Relaxed point defects in Cd2SnSiP4 (I-4)

Each is one defect in a periodic cell, named by the atoms that it adds and removes. Nearby atoms may have rearranged, and its site needn't be the most stable one. Unless it was free, the lattice is the bulk crystal's, which may come from another functional.

Ga in place of one Sn atom (Cd12GaP24Si6Sn5, charge +1), relaxed in r2SCAN:
48
Lattice="2.905 -8.7151 -5.5242 2.905 8.7151 -5.5242 8.7151 -2.905 5.5242" pbc="T T T"
Cd 5.852 -2.942 -8.378
Si 8.679 -0.029 -8.311
Cd 5.809 2.91 -8.269
P 7.355 -1.318 -7.065
P 4.244 1.26 -7.059
P 4.266 -4.474 -6.991
Ga 5.783 -0.049 -5.97
Cd 8.711 -2.946 -5.635
Sn 5.817 5.783 -5.498
Sn 5.752 -5.732 -5.408
P 12.906 -4.272 -4.09
P 10.316 -1.618 -4.133
P 4.538 4.121 -4.094
P 4.485 -7.38 -4.018
P 7.105 -4.128 -4.019
P 6.527 0.859 -3.862
P 5.06 -0.877 -3.833
Cd 8.697 -5.774 -2.779
Si 11.639 -2.898 -2.835
Cd 8.761 -0.06 -2.801
Si 5.954 -2.712 -2.696
Si 5.674 2.725 -2.724
Si 11.61 2.874 -2.749
Cd 8.669 5.799 -2.729
Cd 2.881 0.024 -2.645
P 4.488 -4.065 -1.578
P 7.103 4.062 -1.57
P 10.294 -10.013 -1.481
P 7.144 -7.465 -1.506
P 10.263 -4.116 -1.5
P 1.33 -1.649 -1.461
P 10.275 1.561 -1.509
P 7.258 -1.557 -1.318
P 4.377 1.625 -1.293
Cd 6.052 -5.592 -0.284
Cd 11.41 -5.882 -0.199
Sn 8.726 -8.728 -0.007
Cd 11.621 -0.072 -0.047
Cd 0.002 -0.004 -0.001
Sn 8.697 2.869 -0.035
Sn 8.777 -2.887 0.115
Cd 5.81 0.011 0.081
P 10.019 -7.134 1.488
P 7.417 -4.478 1.529
P 4.188 -1.345 1.493
P 7.432 1.35 1.52
P 10.06 -1.304 1.556
Si 8.724 0.015 2.794

Ga in place of one Sn atom (Cd24GaP48Si12Sn11, charge -1), relaxed in r2SCAN:
96
Lattice="-8.7151 -8.7151 -5.5242 8.7151 -8.7151 -5.5242 5.8101 -5.8101 11.0483" pbc="T T T"
P 1.61 -16.096 -9.559
Cd -0.035 -14.575 -8.231
P -4.22 -12.916 -6.988
P 1.577 -12.92 -7.003
P 1.504 -18.624 -6.92
Ga -0.003 -17.425 -5.525
Cd 2.86 -14.568 -5.492
Sn 0 -11.626 -5.527
Sn 5.808 -11.619 -5.516
Cd -2.916 -8.721 -5.508
Cd 8.712 -8.719 -5.508
P 1.196 -15.922 -4.127
P 4.512 -13.209 -4.057
P 1.291 -10.038 -4.052
P 4.508 -19.004 -4.046
P -1.294 -13.192 -4.043
P -4.537 -10.04 -4.026
P 7.095 -10.05 -4.034
P -1.287 -7.376 -4.05
P 4.539 -7.387 -4.033
Cd 2.851 -17.397 -2.819
Si 0.015 -14.556 -2.797
Si 5.81 -14.521 -2.758
Cd -2.909 -11.622 -2.763
Cd 2.909 -11.622 -2.765
Si 0.003 -8.708 -2.761
Cd -2.909 -5.807 -2.76
Cd 2.919 -5.808 -2.763
Cd 8.744 -11.565 -2.703
Si -5.845 -8.726 -2.723
Si 5.843 -8.698 -2.723
P 4.487 -21.627 -1.472
P -1.332 -15.817 -1.488
P 4.472 -15.828 -1.496
P 1.327 -13.246 -1.498
P 7.137 -13.223 -1.482
P -1.326 -10.002 -1.478
P 4.482 -10.012 -1.48
P -4.481 -7.416 -1.482
P 1.332 -7.417 -1.475
P -1.327 -4.194 -1.477
P 7.207 -7.514 -1.398
Sn 2.903 -20.329 0.002
Cd 0.002 -17.43 -0.014
Cd 5.797 -17.433 0
Sn -2.904 -14.523 -0.013
Sn 2.911 -14.521 -0.015
Sn 8.713 -14.513 -0.005
Cd 0.003 -11.634 -0.013
Cd 5.855 -11.578 0.029
Cd 11.574 -11.574 -0.032
Sn -2.916 -8.716 -0.001
Sn 2.918 -8.713 0
Cd 5.854 -5.854 -0.029
Cd 0.002 -5.802 0.011
Sn 2.91 -2.91 0.012
P 7.518 -10.221 1.394
P 4.202 -18.769 1.496
P 1.618 -16.097 1.472
P 7.423 -16.098 1.471
P -1.618 -12.95 1.479
P 4.203 -12.94 1.465
P 10.007 -12.947 1.479
P 1.612 -10.293 1.47
P -1.619 -7.14 1.478
P 4.203 -7.135 1.48
P 1.604 -4.466 1.499
Si 8.703 -11.582 2.727
Cd 5.866 -8.744 2.7
Si 2.907 -17.428 2.766
Si 8.709 -17.428 2.767
Cd 0.003 -14.524 2.761
Cd 5.814 -14.515 2.761
Cd 11.617 -14.518 2.761
Si -2.91 -11.614 2.762
Si 2.91 -11.618 2.758
Cd 0.002 -8.715 2.76
Si 2.908 -5.807 2.762
P 4.235 -16.129 4.048
P 10.045 -16.136 4.045
P 1.583 -12.91 4.049
P 7.4 -12.898 4.034
P -1.574 -10.328 4.048
P 4.248 -10.315 4.023
P 10.051 -10.326 4.037
P 1.578 -7.1 4.047
P 4.219 -4.506 4.056
Cd 8.726 -14.508 5.527
Sn -0.004 -11.627 5.532
Sn 5.814 -11.616 5.508
Cd 2.912 -8.718 5.517
P 1.288 -10.037 6.999
P 7.103 -10.045 7.001
P 4.522 -7.381 7.002
Si 5.814 -8.712 8.288
P 7.145 -7.423 9.575
